Relaxed structures: P63/mcm Ti5Si3(10-10) on P-6m2 WC(10-10)

2 cells of Ti5Si3(10-10) on 9 of WC(10-10), with [1-21-3] along [1-210]; the film is strained by +1.4% and −3.8% in the plane and +1.2% along its normal. The learned potential PET-MAD placed the film on the substrate, for up to three pairs of terminations. DFT then relaxed up to 6 Å on each side of the interface, with the rest of the substrate held and the rest of the film rigid, and the same atoms of each slab alone.

The interface (45 C, 24 Si, 40 Ti and 45 W atoms), relaxed in r2SCAN+rVV10:
154
Lattice="0 8.7147 0 -8.4986 -2.9049 0 0 0 38.4" pbc="T T F"
W -5.668 0 7.37
W -2.835 0 7.37
W -0.002 0 7.37
W -5.668 2.904 7.37
W -2.835 2.904 7.37
W -0.002 2.905 7.37
W -5.668 5.809 7.37
W -2.835 5.809 7.37
W -0.002 5.809 7.37
C -7.086 -1.453 8.096
C -4.253 -1.453 8.096
C -7.086 1.452 8.096
C -4.253 1.452 8.096
C -1.42 1.452 8.096
C -7.086 4.357 8.096
C -4.253 4.357 8.096
C -1.42 4.357 8.096
C -1.42 7.262 8.096
W -5.667 -1.452 9.801
W -5.667 1.452 9.801
W -2.834 1.452 9.801
W -0.002 1.452 9.801
W -5.667 4.357 9.801
W -2.834 4.357 9.801
W -0.002 4.357 9.801
W -2.834 7.262 9.801
W -0.002 7.262 9.801
C -7.087 0 10.657
C -4.254 0 10.657
C -1.421 0 10.657
C -7.087 2.905 10.657
C -4.254 2.905 10.657
C -1.421 2.905 10.657
C -7.087 5.81 10.657
C -4.254 5.81 10.657
C -1.421 5.81 10.657
W -5.666 0 12.331
W -2.833 0 12.331
W 0 0 12.331
W -5.666 2.905 12.331
W -2.833 2.905 12.331
W 0 2.905 12.331
W -5.666 5.81 12.331
W -2.833 5.81 12.331
W 0 5.81 12.331
C -7.082 -1.452 13.17
C -4.249 -1.452 13.17
C -7.082 1.452 13.17
C -4.249 1.452 13.17
C -1.416 1.452 13.17
C -7.082 4.357 13.17
C -4.249 4.357 13.17
C -1.416 4.357 13.17
C -1.416 7.262 13.17
W -5.674 1.447 14.832
W -2.828 1.444 14.829
W -5.67 4.366 14.829
W -2.825 4.363 14.832
W -8.494 -1.455 14.868
W -5.669 -1.453 14.851
W 0 4.357 14.871
W -2.83 7.263 14.851
W -0.005 7.265 14.868
C -4.249 2.905 15.625
C -7.088 -0.001 15.724
C -4.251 0.007 15.661
C -1.42 -0.002 15.708
C -7.108 2.904 15.683
C -1.39 2.906 15.683
C -7.078 5.812 15.708
C -4.248 5.802 15.661
C -1.41 5.811 15.725
W -5.654 2.915 17.254
W -2.844 2.895 17.254
W -8.497 -0.004 17.447
W -5.65 0.005 17.363
W -2.859 0.006 17.366
W 0 0 17.403
W -5.639 5.803 17.367
W -2.848 5.805 17.363
W -0.002 5.814 17.447
C -4.249 -1.452 17.961
C -1.469 1.455 18.215
C -4.262 1.562 18.224
C -4.237 4.247 18.225
C -7.03 4.355 18.215
C -7.034 -1.444 18.252
C -7.077 1.447 18.321
C -1.422 4.363 18.321
C -1.464 7.254 18.252
Ti -6.101 2.911 19.716
Ti -2.398 2.9 19.716
Ti -1.51 -0.009 19.823
Ti -6.989 5.819 19.823
Ti -4.249 -1.452 19.954
Ti -6.533 -0.056 19.99
Ti -1.966 5.866 19.99
Ti 0 4.358 20.089
Si -4.062 1.056 20.268
Si -4.437 4.755 20.268
Si -0.213 1.938 20.778
Si -8.286 3.872 20.778
Si -6.164 -1.774 21.961
Si -6.648 1.849 21.96
Si -1.851 3.961 21.96
Si -2.335 7.584 21.961
Ti -2.169 1.424 22.325
Ti -4.249 2.905 22.262
Ti -6.33 4.386 22.325
Ti 0 0 22.399
Ti -4.73 0.055 22.785
Ti -3.769 5.755 22.785
Ti -7.96 0.032 23.018
Ti -0.538 5.778 23.018
Ti -6.329 -2.08 24.503
Si -0.668 1.34 24.518
Si -3.633 1.554 24.482
Ti -6.365 2.104 24.501
Ti -2.134 3.706 24.501
Si -4.866 4.255 24.483
Si -7.831 4.469 24.517
Ti -2.17 7.889 24.503
Ti -8 -0.01 26.157
Ti -4.748 0.01 26.157
Ti -3.751 5.8 26.157
Ti -0.499 5.82 26.157
Ti -0.001 -0.001 26.64
Ti -2.126 1.452 26.648
Ti -4.25 2.904 26.64
Ti -6.375 4.357 26.648
Si -6.138 -1.862 27.066
Si -6.611 1.86 27.065
Si -1.889 3.948 27.066
Si -2.361 7.67 27.065
Si -4.003 1.053 28.441
Si -0.246 1.849 28.439
Si -8.252 3.958 28.441
Si -4.495 4.754 28.439
Ti -6.373 0 28.825
Ti -2.124 5.809 28.825
Ti -0.001 4.355 28.915
Ti -4.25 7.26 28.915
Ti -1.606 -0.03 29.406
Ti -5.855 2.875 29.406
Ti -2.643 2.933 29.405
Ti -6.892 5.838 29.405
Ti -4.193 0.736 30.888
Ti -0.058 2.167 30.885
Ti -8.443 3.641 30.888
Ti -4.307 5.072 30.885
Si -5.856 -1.258 31.043
Si -6.891 1.258 31.046
Si -1.606 4.552 31.043
Si -2.642 7.068 31.046

The strained slab of P63/mcm Ti5Si3(10-10) alone (24 Si and 40 Ti atoms), relaxed in r2SCAN+rVV10:
64
Lattice="0 8.7147 0 -8.4986 -2.9049 0 0 0 25.6" pbc="T T F"
Ti -1.7 -0.071 7.162
Ti -5.949 2.834 7.162
Ti -2.558 2.974 7.162
Ti -6.807 5.879 7.162
Ti -4.252 -1.453 7.621
Ti -6.378 -0.001 7.557
Ti -0.003 4.357 7.622
Ti -2.128 5.809 7.557
Si -4.029 1.07 7.839
Si -0.228 1.833 7.836
Si -8.278 3.975 7.838
Si -4.477 4.738 7.838
Si -6.16 -1.817 9.389
Si -6.594 1.814 9.388
Si -1.911 3.994 9.389
Si -2.345 7.624 9.388
Ti -0.003 -0.001 9.718
Ti -2.128 1.452 9.687
Ti -4.253 2.904 9.718
Ti -6.377 4.356 9.687
Ti -8.02 -0.012 10.261
Ti -4.734 0.009 10.262
Ti -3.771 5.798 10.262
Ti -0.485 5.819 10.262
Ti -6.371 -2.1 11.898
Si -0.649 1.346 11.883
Si -3.606 1.556 11.883
Ti -6.383 2.098 11.898
Ti -2.121 3.71 11.899
Si -4.899 4.251 11.883
Si -7.856 4.462 11.883
Ti -2.134 7.908 11.898
Ti -8.002 -0.011 13.54
Ti -4.751 0.009 13.538
Ti -3.753 5.799 13.54
Ti -0.501 5.819 13.538
Ti -0.003 -0.002 14.022
Ti -2.128 1.451 14.03
Ti -4.252 2.903 14.022
Ti -6.378 4.356 14.03
Si -6.141 -1.862 14.447
Si -6.613 1.859 14.447
Si -1.891 3.947 14.447
Si -2.364 7.669 14.447
Si -4.005 1.053 15.823
Si -0.248 1.849 15.821
Si -8.255 3.958 15.823
Si -4.497 4.753 15.821
Ti -6.376 -0.001 16.206
Ti -2.126 5.809 16.206
Ti -0.003 4.355 16.296
Ti -4.253 7.26 16.296
Ti -1.608 -0.031 16.788
Ti -5.857 2.874 16.788
Ti -2.645 2.932 16.787
Ti -6.894 5.837 16.787
Ti -4.196 0.736 18.27
Ti -0.06 2.166 18.267
Ti -8.445 3.641 18.27
Ti -4.31 5.071 18.267
Si -5.858 -1.259 18.425
Si -6.894 1.258 18.428
Si -1.609 4.551 18.425
Si -2.645 7.068 18.428

The interface (45 C, 24 Si, 40 Ti and 45 W atoms), relaxed in r2SCAN+rVV10:
154
Lattice="0 8.7147 0 -8.4986 -2.9049 0 0 0 38.4" pbc="T T F"
W -5.668 0 7.336
W -2.835 0 7.336
W -0.002 0 7.336
W -5.668 2.904 7.336
W -2.835 2.904 7.336
W -0.002 2.905 7.336
W -5.668 5.809 7.336
W -2.835 5.809 7.336
W -0.002 5.809 7.336
C -7.086 -1.453 8.062
C -4.253 -1.453 8.062
C -7.086 1.452 8.062
C -4.253 1.452 8.062
C -1.42 1.452 8.062
C -7.086 4.357 8.062
C -4.253 4.357 8.062
C -1.42 4.357 8.062
C -1.42 7.262 8.062
W -5.667 -1.452 9.767
W -5.667 1.452 9.767
W -2.834 1.452 9.767
W -0.002 1.452 9.767
W -5.667 4.357 9.767
W -2.834 4.357 9.767
W -0.002 4.357 9.767
W -2.834 7.262 9.767
W -0.002 7.262 9.767
C -7.087 0 10.623
C -4.254 0 10.623
C -1.421 0 10.623
C -7.087 2.905 10.623
C -4.254 2.905 10.623
C -1.421 2.905 10.623
C -7.087 5.81 10.623
C -4.254 5.81 10.623
C -1.421 5.81 10.623
W -5.666 0 12.297
W -2.833 0 12.297
W 0 0 12.297
W -5.666 2.905 12.297
W -2.833 2.905 12.297
W 0 2.905 12.297
W -5.666 5.81 12.297
W -2.833 5.81 12.297
W 0 5.81 12.297
C -7.082 -1.452 13.136
C -4.249 -1.452 13.136
C -7.082 1.452 13.136
C -4.249 1.452 13.136
C -1.416 1.452 13.136
C -7.082 4.357 13.136
C -4.249 4.357 13.136
C -1.416 4.357 13.136
C -1.416 7.262 13.136
W -8.494 -1.452 14.795
W -5.666 -1.453 14.824
W -8.492 1.454 14.807
W -5.669 1.458 14.84
W -2.842 1.456 14.8
W -8.489 4.354 14.8
W -5.662 4.351 14.84
W -2.839 4.356 14.807
W -2.837 7.261 14.795
C -1.416 0 15.576
C -1.425 2.901 15.596
C -1.407 5.814 15.596
C -7.076 0 15.675
C -4.27 -0.002 15.658
C -7.069 2.904 15.691
C -4.262 2.905 15.691
C -7.061 5.812 15.658
C -4.255 5.809 15.675
W -2.85 -0.004 17.257
W -8.495 2.902 17.323
W -2.836 2.907 17.323
W -0.019 2.905 17.297
W -8.481 5.814 17.257
W -2.813 5.809 17.298
W -5.675 -0.037 17.382
W -5.665 2.904 17.418
W -5.656 5.846 17.382
C -1.416 4.357 17.844
C -1.431 1.383 17.909
C -1.401 7.331 17.909
C -7.162 -1.484 18.301
C -4.168 -1.422 18.302
C -7.123 1.445 18.277
C -4.185 1.435 18.281
C -7.145 4.374 18.282
C -4.207 4.363 18.276
Si -5.57 1.192 19.612
Si -5.759 4.615 19.612
Si -1.572 1.864 19.659
Si -1.259 6.848 19.659
Ti -1.415 4.356 19.81
Ti -5.665 -1.453 19.928
Ti -7.697 0.009 19.935
Ti -3.632 5.798 19.935
Ti -3.322 -0.041 20.063
Ti -7.392 2.884 20.139
Ti -3.938 2.924 20.139
Ti -8.006 5.848 20.063
Si -7.164 -1.416 22.039
Si -8.45 1.411 22.004
Si -2.879 4.395 22.004
Si -4.165 7.223 22.039
Ti -5.632 0.868 22.055
Ti -1.432 2.017 22.079
Ti -5.697 4.939 22.055
Ti -1.397 6.695 22.079
Ti -3.039 -0.008 23.72
Ti -7.294 2.891 23.707
Ti -4.035 2.916 23.707
Ti -8.289 5.815 23.72
Ti -7.791 0.002 24.134
Ti -3.538 5.804 24.134
Ti -5.664 -1.454 24.178
Ti -1.415 4.356 24.174
Si -5.442 1.059 24.603
Si -1.638 1.843 24.603
Si -5.888 4.748 24.603
Si -1.192 6.869 24.603
Si -7.564 -1.846 26.007
Si -3.763 -1.063 26.007
Si -8.012 1.842 26.007
Si -3.315 3.964 26.007
Ti -1.414 -0.002 26.415
Ti -3.539 1.451 26.393
Ti -5.664 2.902 26.415
Ti -7.789 4.356 26.393
Ti -6.161 0.005 26.908
Ti -0.918 2.898 26.907
Ti -5.168 5.803 26.907
Ti -1.912 5.814 26.908
Ti -7.757 -2.058 28.521
Ti -3.568 -0.852 28.521
Ti -7.817 2.053 28.521
Ti -3.507 3.752 28.521
Si -2.041 1.349 28.559
Si -5.034 1.552 28.559
Si -6.29 4.254 28.559
Si -0.785 7.362 28.559
Ti -6.148 0.021 30.247
Ti -0.924 2.886 30.24
Ti -5.174 5.791 30.24
Ti -1.898 5.831 30.247
Ti -1.415 -0.002 30.706
Ti -3.539 1.454 30.696
Ti -5.664 2.903 30.706
Ti -7.788 4.359 30.696
Si -7.593 -1.857 31.095
Si -3.735 -1.045 31.095
Si -7.984 1.86 31.095
Si -3.343 3.953 31.095

The strained slab of P63/mcm Ti5Si3(10-10) alone (24 Si and 40 Ti atoms), relaxed in r2SCAN+rVV10:
64
Lattice="0 8.7147 0 -8.4986 -2.9049 0 0 0 25.6" pbc="T T F"
Si -5.451 1.056 6.981
Si -1.621 1.842 6.981
Si -5.869 4.747 6.981
Si -1.202 6.866 6.981
Ti -5.661 -1.457 7.408
Ti -7.785 -0.003 7.366
Ti -1.411 4.353 7.407
Ti -3.536 5.807 7.368
Ti -3.044 -0.014 7.879
Ti -7.293 2.891 7.878
Ti -4.027 2.913 7.877
Ti -8.277 5.818 7.877
Si -7.17 -1.353 9.524
Si -8.402 1.346 9.524
Si -2.92 4.456 9.524
Si -4.153 7.156 9.524
Ti -5.639 0.822 9.567
Ti -1.433 2.076 9.568
Ti -5.682 4.98 9.568
Ti -1.39 6.632 9.567
Ti -3.044 -0.014 11.195
Ti -7.293 2.891 11.195
Ti -4.03 2.911 11.194
Ti -8.28 5.816 11.194
Ti -5.661 -1.456 11.681
Ti -7.786 -0.004 11.672
Ti -1.412 4.354 11.681
Ti -3.537 5.806 11.672
Si -5.439 1.057 12.101
Si -1.635 1.841 12.101
Si -5.885 4.746 12.101
Si -1.19 6.867 12.101
Si -7.561 -1.848 13.505
Si -3.76 -1.065 13.505
Si -8.009 1.84 13.505
Si -3.312 3.962 13.505
Ti -1.411 -0.005 13.912
Ti -3.537 1.449 13.891
Ti -5.661 2.9 13.912
Ti -7.786 4.353 13.891
Ti -6.159 0.002 14.406
Ti -0.916 2.895 14.405
Ti -5.165 5.8 14.405
Ti -1.909 5.812 14.406
Ti -7.754 -2.06 16.019
Ti -3.565 -0.854 16.019
Ti -7.814 2.051 16.019
Ti -3.505 3.749 16.019
Si -2.038 1.347 16.057
Si -5.032 1.55 16.057
Si -6.288 4.252 16.057
Si -0.782 7.36 16.057
Ti -6.145 0.019 17.745
Ti -0.922 2.884 17.738
Ti -5.171 5.789 17.738
Ti -1.896 5.829 17.745
Ti -1.412 -0.004 18.203
Ti -3.536 1.452 18.194
Ti -5.662 2.901 18.203
Ti -7.785 4.357 18.194
Si -7.59 -1.859 18.593
Si -3.732 -1.048 18.593
Si -7.982 1.857 18.593
Si -3.341 3.951 18.593

The interface (45 C, 24 Si, 40 Ti and 45 W atoms), relaxed in r2SCAN+rVV10:
154
Lattice="0 8.7147 0 -8.4986 -2.9049 0 0 0 38.4" pbc="T T F"
W -5.668 0 7.332
W -2.835 0 7.332
W -0.002 0 7.332
W -5.668 2.904 7.332
W -2.835 2.904 7.332
W -0.002 2.905 7.332
W -5.668 5.809 7.332
W -2.835 5.809 7.332
W -0.002 5.809 7.332
C -7.086 -1.453 8.058
C -4.253 -1.453 8.058
C -7.086 1.452 8.058
C -4.253 1.452 8.058
C -1.42 1.452 8.058
C -7.086 4.357 8.058
C -4.253 4.357 8.058
C -1.42 4.357 8.058
C -1.42 7.262 8.058
W -5.667 -1.452 9.763
W -5.667 1.452 9.763
W -2.834 1.452 9.763
W -0.002 1.452 9.763
W -5.667 4.357 9.763
W -2.834 4.357 9.763
W -0.002 4.357 9.763
W -2.834 7.262 9.763
W -0.002 7.262 9.763
C -7.087 0 10.619
C -4.254 0 10.619
C -1.421 0 10.619
C -7.087 2.905 10.619
C -4.254 2.905 10.619
C -1.421 2.905 10.619
C -7.087 5.81 10.619
C -4.254 5.81 10.619
C -1.421 5.81 10.619
W -5.666 0 12.293
W -2.833 0 12.293
W 0 0 12.293
W -5.666 2.905 12.293
W -2.833 2.905 12.293
W 0 2.905 12.293
W -5.666 5.81 12.293
W -2.833 5.81 12.293
W 0 5.81 12.293
C -7.082 -1.452 13.132
C -4.249 -1.452 13.132
C -7.082 1.452 13.132
C -4.249 1.452 13.132
C -1.416 1.452 13.132
C -7.082 4.357 13.132
C -4.249 4.357 13.132
C -1.416 4.357 13.132
C -1.416 7.262 13.132
W -8.495 -1.453 14.806
W -5.664 -1.455 14.813
W -5.669 1.455 14.806
W -2.833 1.454 14.791
W -5.666 4.361 14.813
W -2.831 4.363 14.807
W -0.002 4.362 14.813
W -2.834 7.259 14.807
W 0 7.26 14.813
C -4.259 -0.003 15.642
C -1.409 -0.004 15.626
C -4.256 2.912 15.627
C -1.407 2.912 15.642
C -7.082 0.002 15.658
C -7.088 2.911 15.65
C -7.076 5.806 15.65
C -4.249 5.811 15.66
C -1.417 5.812 15.66
W -8.489 -2.899 17.305
W -5.665 -0.011 17.34
W -2.826 0.006 17.28
W -5.676 2.903 17.305
W -2.838 2.905 17.282
W 0 2.92 17.34
W -5.655 5.823 17.341
W -0.011 5.8 17.341
W -2.833 5.814 17.374
C -7.082 -1.466 17.994
C -7.081 1.473 17.998
C -4.231 1.458 18.008
C -1.433 1.452 18.006
C -4.21 -1.433 18.121
C -1.456 4.345 18.121
C -4.209 4.337 18.207
C -7.082 4.355 18.181
C -1.454 7.294 18.208
Si -5.497 4.322 19.674
Si -0.164 7.333 19.674
Si -1.412 1.391 19.839
Si -4.248 1.567 19.838
Ti -7.05 -2.061 19.924
Ti -7.106 2.108 19.922
Ti -2.649 4.021 19.86
Ti -3.016 7.639 19.859
Ti -5.471 0.053 21.545
Ti -0.187 2.902 21.541
Ti -4.474 5.813 21.599
Ti -1.189 5.859 21.602
Ti -0.713 -0.009 21.892
Ti -2.831 1.479 21.926
Ti -4.948 2.965 21.895
Ti -7.079 4.383 21.944
Si -6.87 -1.819 22.454
Si -3.071 -1.021 22.451
Si -7.291 1.872 22.454
Si -2.59 3.978 22.452
Si -4.73 1.108 23.809
Si -0.932 1.853 23.807
Si -5.19 4.76 23.832
Si -0.471 6.916 23.832
Ti -4.957 -1.424 24.234
Ti -0.704 4.386 24.235
Ti -2.831 5.838 24.249
Ti -7.08 0.028 24.25
Ti -2.337 0.023 24.757
Ti -6.588 2.928 24.758
Ti -3.324 2.938 24.757
Ti -7.571 5.843 24.757
Si -6.439 -1.318 26.384
Ti -4.937 0.84 26.385
Si -7.722 1.376 26.384
Ti -0.723 2.121 26.385
Si -2.19 4.492 26.384
Ti -4.973 5.026 26.385
Ti -0.687 6.649 26.385
Si -3.472 7.186 26.384
Ti -2.346 0.019 27.994
Ti -6.596 2.924 27.994
Ti -3.319 2.94 27.991
Ti -7.568 5.845 27.991
Ti -7.08 0.028 28.536
Ti -2.831 5.838 28.536
Ti -4.957 -1.426 28.576
Ti -0.708 4.384 28.576
Si -4.732 1.11 28.892
Si -0.93 1.851 28.892
Si -5.179 4.756 28.892
Si -0.483 6.92 28.892
Si -6.872 -1.801 30.411
Si -7.293 1.856 30.415
Si -2.623 4.009 30.411
Si -3.043 7.666 30.415
Ti -2.832 1.481 30.649
Ti -7.081 4.386 30.649
Ti -0.707 0.028 30.716
Ti -4.956 2.933 30.716
Ti -5.387 0.081 31.114
Ti -0.28 2.879 31.116
Ti -4.529 5.784 31.116
Ti -1.138 5.891 31.114

The strained slab of P63/mcm Ti5Si3(10-10) alone (24 Si and 40 Ti atoms), relaxed in r2SCAN+rVV10:
64
Lattice="0 8.7147 0 -8.4986 -2.9049 0 0 0 25.6" pbc="T T F"
Si -1.26 1.364 7.145
Si -4.393 1.715 7.145
Si -5.509 4.269 7.145
Si -0.144 7.525 7.145
Ti -7.027 -2.068 7.304
Ti -2.876 -0.664 7.304
Ti -7.125 2.241 7.304
Ti -2.778 3.742 7.304
Ti -5.462 0.109 8.785
Ti -0.191 2.97 8.785
Ti -4.44 5.875 8.785
Ti -1.212 5.919 8.785
Ti -0.702 0.087 9.339
Ti -2.827 1.539 9.296
Ti -4.951 2.992 9.339
Ti -7.076 4.444 9.297
Si -6.833 -1.757 9.755
Si -3.069 -0.974 9.756
Si -7.318 1.931 9.756
Si -2.584 4.052 9.755
Si -4.714 1.138 11.136
Si -0.941 1.942 11.136
Si -5.19 4.847 11.136
Si -0.464 6.947 11.136
Ti -4.952 -1.365 11.545
Ti -0.702 4.444 11.545
Ti -7.076 0.087 11.557
Ti -2.827 5.897 11.557
Ti -2.323 0.076 12.059
Ti -6.573 2.981 12.059
Ti -3.33 3.003 12.059
Ti -7.58 5.908 12.058
Si -6.436 -1.26 13.695
Ti -4.933 0.898 13.696
Si -7.718 1.434 13.695
Ti -0.72 2.179 13.696
Si -2.186 4.55 13.695
Ti -4.969 5.084 13.696
Ti -0.684 6.708 13.696
Si -3.469 7.244 13.695
Ti -2.343 0.078 15.305
Ti -6.592 2.982 15.305
Ti -3.315 2.998 15.302
Ti -7.564 5.903 15.302
Ti -7.077 0.086 15.847
Ti -2.827 5.896 15.847
Ti -4.953 -1.368 15.887
Ti -0.704 4.442 15.887
Si -4.729 1.168 16.203
Si -0.927 1.909 16.203
Si -5.176 4.814 16.203
Si -0.479 6.978 16.203
Si -6.869 -1.743 17.722
Si -3.04 -0.991 17.726
Si -7.289 1.914 17.726
Si -2.619 4.067 17.722
Ti -0.703 0.086 18.027
Ti -2.828 1.539 17.96
Ti -4.952 2.991 18.027
Ti -7.078 4.444 17.96
Ti -5.384 0.139 18.425
Ti -0.276 2.937 18.427
Ti -4.525 5.842 18.427
Ti -1.135 5.949 18.425
